Relaxed surfaces of HfZr3N4 (Cmmm)

Miller indices refer to the conventional cell with roughly a = 6.5 Å, b = 9.1 Å, c = 3.2 Å. A slab's termination, or an adsorbate's site, needn't be the most stable one. Unless it was free, the lattice is the bulk crystal's, which may come from another functional.

A (201) slab (4 Hf, 16 N and 12 Zr atoms), relaxed in r2SCAN:
32
Lattice="6.4656 0 0 0.0006 6.4656 0 0 0 21.9291" pbc="T T F"
N 4.804 4.803 7.441
N 4.807 1.633 7.486
N 1.633 4.807 7.486
N 1.632 1.632 7.563
Hf 3.231 3.231 7.642
Zr 6.438 3.242 7.64
Zr 3.243 6.438 7.64
Zr 6.429 6.428 7.663
N 3.202 3.202 9.733
N 3.191 0.02 9.785
Zr 4.853 1.594 9.845
N 0.021 3.191 9.785
Zr 1.594 4.852 9.845
Zr 4.861 4.861 9.818
N 0.031 0.031 9.851
Hf 1.603 1.602 9.86
Hf 0.011 0.011 12.069
Zr 3.227 0.02 12.085
N 1.583 1.583 12.078
N 4.889 1.594 12.145
Zr 0.02 3.227 12.085
Zr 3.219 3.219 12.111
N 1.594 4.888 12.145
N 4.878 4.878 12.196
Zr 4.837 1.642 14.289
Zr 1.652 1.652 14.266
Zr 1.642 4.837 14.289
Hf 4.849 4.848 14.288
N 6.447 3.273 14.443
N 3.273 6.447 14.443
N 6.448 6.448 14.366
N 3.276 3.276 14.488

A (201) slab with H added as an adsorbate (1 H, 4 Hf, 16 N and 12 Zr atoms), relaxed in r2SCAN with the first 16 atoms held:
33
Lattice="6.4656 0 0 0.0006 6.4656 0 0 0 21.9291" pbc="T T F"
N 4.807 1.633 6.236
N 1.633 4.807 6.236
N 4.804 4.803 6.191
N 1.632 1.632 6.313
Hf 3.231 3.231 6.392
Zr 6.438 3.242 6.39
Zr 3.243 6.438 6.39
Zr 6.429 6.428 6.413
N 3.191 0.02 8.535
N 0.021 3.191 8.535
N 3.202 3.202 8.483
N 0.031 0.031 8.601
Hf 1.603 1.602 8.61
Zr 4.853 1.594 8.595
Zr 1.594 4.852 8.595
Zr 4.861 4.861 8.568
Zr 6.461 3.247 10.832
Hf 6.448 6.448 10.829
Zr 3.247 6.461 10.832
N 1.584 1.584 10.863
N 4.887 1.594 10.907
Zr 3.239 3.239 10.851
N 1.594 4.887 10.907
N 4.873 4.872 10.92
Zr 1.64 1.639 13.013
Zr 4.839 1.634 13.058
N 6.451 3.253 13.142
Zr 1.634 4.839 13.058
N 3.254 6.451 13.142
N 6.461 6.461 13.075
N 3.265 3.265 13.188
Hf 4.846 4.846 13.274
H 4.931 4.929 15.167

A (201) slab with H added as an adsorbate (1 H, 4 Hf, 16 N and 12 Zr atoms), relaxed in r2SCAN with the first 16 atoms held:
33
Lattice="6.4656 0 0 0.0006 6.4656 0 0 0 21.9291" pbc="T T F"
N 4.807 1.633 6.236
N 1.633 4.807 6.236
N 4.804 4.803 6.191
N 1.632 1.632 6.313
Hf 3.231 3.231 6.392
Zr 6.438 3.242 6.39
Zr 3.243 6.438 6.39
Zr 6.429 6.428 6.413
N 3.191 0.02 8.535
N 0.021 3.191 8.535
N 3.202 3.202 8.483
N 0.031 0.031 8.601
Hf 1.603 1.602 8.61
Zr 4.853 1.594 8.595
Zr 1.594 4.852 8.595
Zr 4.861 4.861 8.568
Hf 0.026 0.026 10.825
Zr 3.212 0.038 10.826
Zr 0.038 3.212 10.826
Zr 3.202 3.202 10.839
N 1.584 1.584 10.863
N 4.888 1.595 10.909
N 1.596 4.888 10.908
N 4.874 4.873 10.951
Hf 4.849 4.849 13.026
Zr 4.839 1.636 13.061
N 6.437 3.278 13.142
Zr 1.637 4.839 13.061
N 3.278 6.437 13.141
N 6.435 6.434 13.08
Zr 1.643 1.643 13.233
N 3.274 3.274 13.177
H 1.543 1.543 15.153

A (201) slab with Cl added as an adsorbate (1 Cl, 4 Hf, 16 N and 12 Zr atoms), relaxed in r2SCAN with the first 16 atoms held:
33
Lattice="6.4656 0 0 0.0006 6.4656 0 0 0 21.9291" pbc="T T F"
N 4.807 1.633 6.236
N 1.633 4.807 6.236
N 4.804 4.803 6.191
N 1.632 1.632 6.313
Hf 3.231 3.231 6.392
Zr 6.438 3.242 6.39
Zr 3.243 6.438 6.39
Zr 6.429 6.428 6.413
N 3.191 0.02 8.535
N 0.021 3.191 8.535
N 3.202 3.202 8.483
N 0.031 0.031 8.601
Hf 1.603 1.602 8.61
Zr 4.853 1.594 8.595
Zr 1.594 4.852 8.595
Zr 4.861 4.861 8.568
Zr 3.239 3.238 10.833
Zr 6.465 3.246 10.82
Zr 3.247 6.464 10.82
Hf 6.452 6.451 10.821
N 1.587 1.586 10.877
N 4.888 1.595 10.906
N 1.596 4.887 10.906
N 4.874 4.873 10.964
Zr 1.64 1.638 13.016
N 0.002 0.001 13.06
Zr 4.84 1.637 13.05
N 6.456 3.248 13.119
Zr 1.638 4.838 13.05
N 3.25 6.454 13.119
N 3.263 3.261 13.155
Hf 4.849 4.847 13.261
Cl 4.945 4.943 15.69

A (201) slab with Cl added as an adsorbate (1 Cl, 4 Hf, 16 N and 12 Zr atoms), relaxed in r2SCAN with the first 16 atoms held:
33
Lattice="6.4656 0 0 0.0006 6.4656 0 0 0 21.9291" pbc="T T F"
N 4.807 1.633 6.236
N 1.633 4.807 6.236
N 4.804 4.803 6.191
N 1.632 1.632 6.313
Hf 3.231 3.231 6.392
Zr 6.438 3.242 6.39
Zr 3.243 6.438 6.39
Zr 6.429 6.428 6.413
N 3.191 0.02 8.535
N 0.021 3.191 8.535
N 3.202 3.202 8.483
N 0.031 0.031 8.601
Hf 1.603 1.602 8.61
Zr 4.853 1.594 8.595
Zr 1.594 4.852 8.595
Zr 4.861 4.861 8.568
Hf 0.021 0.021 10.813
Zr 3.217 0.03 10.81
Zr 0.031 3.217 10.81
Zr 3.208 3.208 10.819
N 1.586 1.586 10.913
N 4.887 1.596 10.906
N 1.596 4.887 10.906
N 4.871 4.871 10.956
Zr 4.837 1.633 13.048
Zr 1.634 4.837 13.048
Hf 4.85 4.85 13.027
N 3.271 3.27 13.144
N 6.434 3.278 13.119
N 3.278 6.434 13.119
N 6.431 6.43 13.066
Zr 1.634 1.634 13.234
Cl 1.536 1.536 15.689
